Relaxed structures: amorphous Ta80Hf14Al6 oxide

A learned potential made each cell by melting and quenching, and DFT then relaxed it at 0 K.

A cell of the glass, with its volume free (Al2Hf4O71Ta24), relaxed in r2SCAN+rVV10:
101
Lattice="11.2797 0 0 0 11.2797 0 0 0 11.2797" pbc="T T T"
O 6.811 0.886 0.158
O 0.913 6.188 0.312
O 4.32 3.163 0.377
Ta 4.813 4.908 0.504
Al 3.293 9.826 0.585
O 9.093 2.218 0.664
O 2.475 8.277 0.854
O 4.981 10.476 1.085
O 0.031 10.534 1.41
Ta 10.524 5.207 1.522
O 2.288 1.978 1.618
O 8.612 10.825 1.672
Ta 7.796 1.269 1.756
O 3.259 5.584 1.774
O 8.799 5.438 2.005
Ta 2.031 6.897 2.014
O 5.866 5.27 2.082
O 3.029 10.216 2.355
O 7.279 2.966 2.517
O 10.902 3.665 2.469
O 0.288 6.331 2.674
O 6.475 0.369 2.977
Hf 10.035 10.538 2.957
Ta 4.94 10.62 3.072
O 9.487 1.354 3.221
Ta 2.403 1.836 3.414
Ta 7.173 4.713 3.363
O 0.299 8.849 3.363
O 2.748 7.779 3.641
O 5.757 8.907 3.647
O 9.013 8.862 3.57
O 1.123 0.125 3.695
O 4.005 0.898 3.72
O 3.208 3.447 3.905
Ta 1.982 9.648 3.942
O 7.363 6.584 4.031
Ta 10.176 2.885 4.125
O 8.855 4.146 4.369
O 0.738 2.357 4.476
Ta 7.542 8.289 4.711
O 3.793 9.858 4.762
O 6.155 4.143 4.852
O 1.567 5.065 4.997
O 4.287 6.065 4.98
O 10.148 10.561 5.036
Ta 4.441 7.967 5.134
Hf 10.609 8.552 5.172
Ta 3.32 4.546 5.482
Hf 0.337 0.518 5.686
O 1.132 9.678 5.661
O 7.309 10.355 5.706
O 9.912 1.777 5.804
O 2.305 1.052 5.957
O 6.066 7.978 6.024
O 8.86 7.991 5.993
O 0.195 7.078 6.197
O 10.719 4.012 6.297
O 4.199 3.003 6.448
Al 5.961 3.364 6.41
O 7.35 2.267 6.65
Ta 0.68 5.381 6.737
O 3.446 8.096 6.691
O 5.266 0.765 6.919
Ta 7.065 0.278 7.036
O 2.557 4.971 7.226
Ta 9.295 2.916 7.325
Ta 3.424 1.108 7.41
O 8.58 4.658 7.461
O 0.054 11.191 7.565
O 8.776 0.735 7.907
O 5.973 4.39 7.875
O 3.175 10.553 7.957
O 8.798 9.233 8.378
O 5.373 8.104 8.518
Ta 3.571 8.765 8.535
O 10.681 2.618 8.555
O 0.538 5.61 8.656
O 6.529 10.601 8.7
Ta 9.993 10.658 8.688
O 2.497 1.942 8.75
Ta 7.343 4.771 9.02
Ta 7.146 8.445 9.067
O 7.725 6.66 9.21
O 2.295 7.632 9.204
O 8.367 3.108 9.38
O 0.043 9.771 9.839
O 4.529 0.987 10.005
Ta 1.88 5.767 10.014
O 9.914 0.512 10.231
O 4.161 9.556 10.275
Ta 10.09 2.683 10.436
O 2.069 3.965 10.374
O 3.822 5.911 10.496
Ta 5.703 10.95 10.522
O 6.389 4.774 10.682
O 6.896 9.114 10.722
Hf 2.791 2.113 10.796
O 0.572 1.85 10.925
O 10.374 4.441 10.994
Ta 0.423 11.161 11.061
O 2.319 11.189 11.119

A cell of the glass, with its volume free (Al2Hf4O71Ta24), relaxed in r2SCAN+rVV10:
101
Lattice="11.1718 0 0 0 11.1718 0 0 0 11.1718" pbc="T T T"
O 5.687 4.569 0.205
Ta 1.415 1.599 0.272
Al 10.132 10.562 0.269
O 8.42 10.766 0.251
O 2.172 3.365 0.417
O 7.698 2.547 0.594
O 2.345 0.125 0.814
O 5.684 6.996 0.905
O 3.173 5.985 1.034
Ta 7.631 4.3 1.161
O 0.452 5.24 1.168
Ta 5.337 8.673 1.596
O 0.142 2.148 1.703
Ta 1.961 9.465 1.737
O 11.168 10.083 1.686
O 9.293 4.268 2.006
Ta 4.828 5.488 2.052
O 4.284 3.593 2.16
O 3.821 9.748 2.341
Ta 11.126 3.856 2.398
O 6.882 9.311 2.398
O 6.616 5.025 2.594
O 1.987 7.821 2.672
O 4.595 7.356 3.037
O 9.076 10.825 3.244
O 1.656 3.753 3.388
O 1.64 10.38 3.468
O 6.804 1.072 3.695
O 3.517 1.283 3.694
Ta 10.802 10.33 3.708
O 3.874 5.27 3.825
O 10.573 8.423 3.848
Ta 3.65 3.123 3.903
Ta 7.255 10.433 3.943
O 10.516 3.929 4.25
Ta 2.991 7.055 4.223
O 7.978 3.294 4.305
Hf 3.532 10.565 4.439
O 11.161 0.868 4.62
O 5.477 10.109 4.641
O 1.414 6.031 4.749
O 5.302 3.099 4.88
O 9.157 6.227 4.969
O 3.014 8.691 5.058
O 8.148 9.037 5.087
Ta 1.009 4.287 5.345
Ta 6.796 2.064 5.377
Ta 9.824 7.84 5.511
O 2.586 3.295 5.598
Ta 8.673 4.397 5.635
O 6.906 5.358 5.809
O 10.854 9.865 5.814
O 7.578 0.138 5.898
O 2.486 0.05 6.095
O 3.907 6.531 6.165
Ta 0.676 0.355 6.306
O 10.496 4.413 6.492
O 7.894 2.966 6.704
O 5.439 1.377 6.804
Ta 5.723 6.291 6.831
O 6.335 8.044 6.795
O 11.036 7.196 6.87
O 0.364 2.128 6.996
Ta 7.465 9.659 6.985
O 1.452 5.05 7.178
O 8.887 8.271 7.247
O 4.639 4.749 7.687
O 8.867 5.411 7.849
Hf 2.986 5.892 8.088
O 11.098 11.117 8.101
Ta 10.873 5.5 8.153
O 6.018 10.215 8.165
O 1.404 8.936 8.44
Ta 5.04 0.812 8.497
Hf 10.481 9.068 8.473
O 8.54 10.243 8.481
O 6.38 6.004 8.707
O 3.859 7.646 8.712
Ta 10.97 1.865 8.852
O 3.543 10.859 8.934
O 9.153 1.79 9.149
O 10.948 3.855 9.152
O 4.549 2.469 9.306
O 7.044 3.485 9.308
O 10.086 6.961 9.295
Ta 8.203 6.441 9.406
Ta 2.94 9.112 9.368
Ta 5.359 4.202 9.497
O 1.316 6.095 9.473
O 1.618 1.838 9.573
O 6.516 0.855 9.767
O 3.463 4.914 9.819
O 7.629 8.128 9.857
Al 7.744 2.084 10.08
Hf 7.173 10.06 10.14
O 10.54 9.321 10.333
O 10.914 0.854 10.756
O 8.285 5.488 10.995
Ta 1.951 5.179 11.116
O 5.407 9.574 11.097
O 2.45 8.737 11.157

A cell of the glass, with its volume free (Al2Hf4O71Ta24), relaxed in r2SCAN+rVV10:
101
Lattice="11.5406 0 0 0 11.5406 0 0 0 11.5406" pbc="T T T"
O 3.888 10.213 0.276
O 5.648 6.604 0.364
O 6.319 11.48 0.368
Ta 11.427 9.821 0.601
O 3.846 4.104 0.683
O 0.088 7.746 0.954
O 1.631 1.895 1.156
Hf 3.822 6.106 1.212
O 9.097 7.865 1.158
Ta 3.392 2.542 1.541
O 10.578 5.441 1.534
O 1.569 10.3 1.623
O 3.626 7.997 1.944
Ta 3.433 9.808 2.009
Ta 6.759 0.002 2.177
O 4.734 1.472 2.321
O 7.913 10.105 2.342
O 7.783 1.607 2.359
O 2.054 5.852 2.438
O 10.71 10.128 2.404
Ta 0.154 6.442 2.557
O 5.09 5.463 2.724
O 5.096 10.458 2.783
Ta 8.926 8.534 2.969
O 2.709 3.383 3.092
O 7.73 7.142 3.433
O 10.608 7.699 3.462
Hf 0.76 10.872 3.51
O 2.813 11.369 3.466
O 7.443 4.154 3.592
Ta 6.468 5.763 3.892
O 1.825 9.039 3.895
O 6.396 0.59 4.104
O 0.163 5.258 4.058
O 0.172 1.105 4.228
Ta 7.849 2.289 4.212
Ta 4.482 0.445 4.291
Ta 1.983 4.68 4.28
O 5.293 7.26 4.691
O 8.935 9.384 4.729
O 8.853 0.621 4.792
O 9.587 3.05 4.878
O 4.146 2.032 5.089
O 2.275 6.546 5.147
O 11.536 10.15 5.27
O 1.231 3.357 5.395
O 3.598 4.565 5.426
O 6.651 2.644 5.544
Ta 11.172 2.348 5.556
O 5.867 5.099 5.658
Ta 1.518 8.566 5.664
Ta 9.688 10.794 5.719
Al 5.034 3.407 5.819
O 4.424 10.84 5.826
Ta 4.172 6.408 5.894
O 11.502 7.685 6.237
O 3.395 8.223 6.28
O 10.613 0.893 6.749
O 1.948 9.952 7.014
O 5.892 8.731 7.236
Ta 4.323 9.689 7.333
O 8.839 10.57 7.331
O 11.159 3.144 7.452
O 8.839 7.86 7.488
O 4.87 3.183 7.566
O 4.159 6.258 7.836
O 7.89 2.772 7.926
Ta 10.603 7.427 7.939
O 10.637 5.599 8.039
Al 7.274 8.269 8.193
Hf 9.648 2.007 8.335
O 11.073 9.577 8.464
O 1.083 7.562 8.601
Ta 6.23 2.911 8.746
O 1.827 4.987 8.699
O 4.71 10.817 8.747
O 3.244 8.681 8.888
Ta 1.506 9.63 8.976
Ta 2.719 6.589 9.057
O 6.778 6.882 9.129
Ta 0.024 4.257 9.168
Ta 9.334 10.179 9.306
O 7.62 9.489 9.416
O 9.385 0.461 9.539
O 2.035 11.393 9.523
O 5.999 1.385 9.66
O 10.017 3.285 9.749
O 1.026 2.642 9.887
O 10.067 7.617 9.861
O 6.132 4.223 10.106
Hf 4.831 0.004 10.604
O 11.405 5.456 10.615
Ta 6.762 5.896 10.653
O 1.104 9.227 10.745
O 3.104 6.462 10.846
Ta 1.541 1.206 10.889
O 9.849 9.89 11.127
O 3.539 1.426 11.201
O 8.5 5.656 11.25
O 0.127 0.111 11.44
Ta 10.128 6.673 11.515

A cell of the glass, with its volume free (AlHf5O69Ta23), relaxed in r2SCAN+rVV10:
98
Lattice="10.9187 0 0 0 10.9187 0 0 0 10.9187" pbc="T T T"
O 6.472 6.85 0.06
O 2.684 9.226 0.117
O 3.037 0.741 0.19
Ta 7.871 5.482 0.151
O 7.873 1.786 0.312
Ta 3.427 2.626 0.28
O 0.749 5.785 0.389
Ta 1.867 7.3 0.382
Ta 0.261 3.928 0.666
O 3.613 6.61 0.662
O 10.549 2.152 0.858
O 6.517 4.276 1
O 5.334 2.162 1.114
O 9.297 4.484 1.073
Ta 4.129 10.144 1.086
O 8.839 8.677 1.225
O 0.544 10.766 1.452
Ta 5.224 7.259 1.556
O 5.983 10.689 1.643
O 3.391 3.59 1.902
Ta 7.118 1.187 1.974
O 8.089 6.156 2.223
O 1.354 7.896 2.151
O 4.097 8.648 2.24
O 3.296 0.099 2.588
O 8.702 0.449 2.63
Hf 5.221 3.861 2.616
O 0.375 4.206 2.601
O 6.563 8.241 2.645
Al 9.591 5.235 2.717
O 5.153 5.85 2.769
Ta 10.624 0.011 3.034
Ta 8.346 7.901 3.029
O 6.768 2.556 3.315
O 10.227 6.795 3.292
O 9.818 9.232 3.608
O 0.007 1.666 3.947
Ta 0.653 8.058 3.926
O 1.161 9.97 3.999
O 9.364 4.315 4.186
Ta 3.474 0.269 4.431
O 2.326 7.128 4.37
O 5.256 0.868 4.493
O 2.774 2.012 4.536
Ta 0.061 3.464 4.514
O 4.841 3.578 4.631
O 8.164 7.564 4.877
O 4.253 9.362 4.853
O 1.693 4.34 5.055
O 8.195 1.819 5.324
Ta 6.266 2.305 5.446
Ta 3.778 7.689 5.364
O 5.327 6.598 5.608
Ta 3.16 3.4 5.901
O 0.114 7.852 5.91
O 2.496 10.847 6.106
O 10.467 3.406 6.404
O 6.559 3.918 6.631
O 10.613 0.638 6.715
O 4.57 2.061 6.696
Hf 8.814 7.773 6.74
O 8.488 9.776 6.711
Ta 8.682 0.707 6.787
O 6.59 0.809 6.794
O 3.981 4.822 6.914
O 2.831 7.949 6.899
O 1.969 2.514 7.103
Ta 5.743 5.593 7.156
O 9.035 5.717 7.266
Ta 1.472 0.679 7.495
O 6.986 7.214 7.557
O 0.801 5.771 7.678
Ta 10.339 4.602 7.841
Ta 1.072 7.827 7.82
Ta 4.976 0.495 7.961
O 5.203 9.482 8.066
O 8.558 1.699 8.387
O 10.129 8.086 8.371
O 1.269 9.741 8.386
O 3.215 0.614 8.541
O 5.048 6.438 8.752
Ta 5.951 8.121 9.172
O 0.689 1.207 9.3
O 1.98 7.262 9.339
O 5.841 1.096 9.439
O 7.66 8.894 9.438
O 7.427 4.445 9.531
O 10.259 3.725 9.611
O 4.468 3.418 9.867
Hf 9.713 1.617 10.036
O 9.835 10.539 10.163
Hf 6.347 2.914 10.286
O 9.122 6.662 10.313
Ta 9.346 8.614 10.357
Hf 1.163 10.435 10.439
O 1.814 3.341 10.636
O 0.327 8.561 10.751
O 5.178 8.919 10.782

A cell of the glass, with its volume free (Al2Hf4O71Ta24), relaxed in r2SCAN+rVV10:
101
Lattice="11.0022 0 0 0 11.0022 0 0 0 11.0022" pbc="T T T"
O 2.568 5.027 0.106
O 6.282 0.788 0.332
O 4.259 10.156 0.441
O 4.874 3.246 0.482
O 9.571 7.434 0.683
Ta 9.193 3.19 0.876
O 4.672 6.179 0.869
O 0.367 2.676 1
O 8.022 4.644 1.037
O 8.162 9.738 1.111
Ta 2.583 10.489 1.057
O 8.904 1.38 1.322
O 10.544 4.911 1.347
Ta 2.91 7.113 1.388
O 7.091 7.151 1.409
O 3.144 1.338 1.464
Ta 7.422 0.288 1.827
O 2.154 8.794 1.783
Hf 9.013 6.148 2.077
Ta 1.443 2.054 2.381
O 1.652 6.18 2.382
Hf 4.559 2.634 2.526
Ta 5.719 6.283 2.606
O 1.486 0.019 2.693
O 6.503 2.001 2.795
O 5.144 4.542 2.842
O 4.241 7.584 2.83
O 2.594 3.401 2.869
O 8.972 3.334 2.99
O 6.244 10.257 2.982
O 7.472 5.806 3.446
O 0.094 1.876 3.628
O 10.274 6.792 3.639
O 8.41 0.42 3.651
O 8.289 8.533 3.977
O 3.97 1.449 4.127
Ta 8.081 2.301 4.226
Ta 1.059 6.003 4.272
Al 1.227 10.237 4.3
O 2.436 8.986 4.381
Ta 7.166 9.973 4.623
O 0.567 4.3 4.668
O 5.413 6.497 4.656
O 10.824 9.355 4.813
O 2.746 6.453 4.892
O 6.951 3.662 5.087
Ta 3.923 8.151 5.111
O 5.734 8.928 5.161
Ta 6.92 5.528 5.331
Ta 9.643 7.996 5.288
O 1.461 0.619 5.412
Hf 0.358 2.461 5.484
O 6.935 0.755 5.594
O 9.339 2.417 5.666
O 8.473 6.425 5.77
Ta 3.41 1.004 5.856
O 0.203 6.727 5.903
O 3.811 10.244 5.983
O 2.379 2.932 6.053
O 8.484 9.519 6.222
O 4.868 1.949 6.728
O 3.879 7.687 6.919
O 6.37 5.656 7.2
Ta 6.508 1.356 7.405
O 9.899 7.984 7.466
O 0.193 2.346 7.604
O 1.179 4.889 7.565
O 7.409 3.059 7.83
O 8.577 0.754 7.862
Ta 2.233 3.336 7.914
Ta 0.079 6.454 7.924
Ta 9.33 9.969 7.914
O 0.164 10.462 7.933
O 2.535 1.305 7.999
O 9.29 4.904 8.042
O 6.322 10.54 8.067
O 1.527 7.624 8.182
Hf 9.313 2.63 8.548
Ta 7.469 5.2 8.606
O 3.745 4.051 8.73
Ta 3.342 7.878 8.761
O 3.883 9.665 8.941
Ta 0.909 0.847 9.047
O 5.516 1.535 9.207
O 4.541 6.485 9.274
O 7.724 6.744 9.578
O 8.887 9.308 9.554
O 1.486 2.943 9.725
O 10.268 1.233 9.754
O 6.214 4.334 9.807
O 0.256 5.999 9.804
Ta 5.397 10.553 9.797
O 10.072 3.743 10.132
O 8.003 2.644 10.323
Ta 4.397 4.884 10.347
O 6.335 9.064 10.295
Al 6.235 2.505 10.513
O 1.575 10.831 10.522
O 2.67 7.677 10.584
Ta 0.694 4.495 10.863
Ta 8.012 8.204 10.965

A cell of the glass, with its volume free (Al2Hf4O71Ta24), relaxed in r2SCAN+rVV10:
101
Lattice="11.2927 0 0 0 11.2927 0 0 0 11.2927" pbc="T T T"
Ta 0.134 6.58 0.322
O 0.715 4.683 0.41
O 10.55 8.235 0.378
Ta 6.491 3.276 0.53
O 10.225 10.822 0.521
O 6.447 1.448 0.617
O 2.086 2.497 0.724
O 3.511 6.631 0.726
O 8.198 3.974 0.928
O 7.916 7.937 0.884
Ta 5.972 10.85 0.861
O 4.721 3.922 0.985
Ta 6.313 7.058 1.35
Ta 9.195 9.303 1.305
O 5.574 8.927 1.355
O 7.754 10.532 1.533
Ta 3.24 3.297 1.903
O 1.045 6.852 1.988
O 7.216 5.936 2.578
Ta 2.863 7 2.57
O 2.913 8.821 2.573
O 5.181 11.068 2.585
Ta 8.424 4.451 2.789
O 4.872 7.105 2.824
O 9.432 2.724 2.919
O 6.671 3.239 2.938
O 2.614 4.764 2.939
O 9.962 5.56 2.953
O 9.638 8.77 2.982
O 4.013 2.153 3.098
Hf 4.733 9.302 3.349
O 10.108 11.131 3.651
Ta 10.1 1.586 4.197
O 1.049 9.667 4.223
Ta 5.58 2.666 4.401
O 6.252 8.846 4.542
O 2.878 6.79 4.584
O 0.476 2.17 4.704
Ta 10.492 9.438 4.665
O 8.573 4.594 4.799
O 4.38 3.957 4.903
Ta 10.255 5.763 4.918
O 10.761 7.528 4.945
Hf 2.56 4.794 5.065
O 0.535 4.875 5.094
O 5.504 0.954 5.298
O 3.546 9.313 5.279
O 9.026 1.485 5.718
O 6.749 3.329 5.737
O 8.79 9.142 5.664
Ta 1.808 10.187 5.939
O 2.28 0.686 6
O 7.172 6.546 5.984
Ta 7.128 8.482 6.155
Al 1.24 2.055 6.318
O 11.169 10.326 6.294
Ta 3.434 7.598 6.44
O 2.299 3.421 6.593
O 1.563 8.201 6.58
Ta 7.555 4.832 6.714
O 3.433 5.656 6.699
O 9.544 5.656 6.739
O 6.501 10.224 7.01
O 5.13 8.079 7.097
Ta 5.67 0.759 7.186
O 11.159 1.877 7.405
Ta 9.273 1.771 7.613
O 7.286 1.379 7.744
O 5.866 4.691 7.697
O 4.543 2.145 7.752
O 8.868 3.572 7.842
O 2.25 10.13 7.944
Hf 3.811 3.982 7.951
O 7.531 8.306 8.185
O 10.805 7.125 8.419
O 2.934 7.433 8.358
O 4.704 10.836 8.516
Hf 1.062 8.375 8.634
O 7.861 5.65 8.706
Ta 9.866 5.568 8.805
Ta 6.144 9.318 8.854
O 9.404 0.544 9.066
O 11.264 4.318 9.084
O 2.561 3.459 9.406
Al 6.256 5.221 9.449
O 11.25 9.827 9.375
O 4.347 5.477 9.483
Ta 3.055 10.743 9.708
O 5.084 8.124 9.935
O 1.583 0.561 10.05
O 6.384 3.53 10.027
Ta 10.875 0.162 10.21
Ta 3.546 7.06 10.172
O 1.43 6.912 10.276
O 2.584 9.051 10.296
O 6.78 10.219 10.327
Ta 0.995 3.328 10.461
O 10.907 2.084 10.634
O 9.855 5.89 10.686
O 4.287 11.103 11.113
O 6.283 5.926 11.166
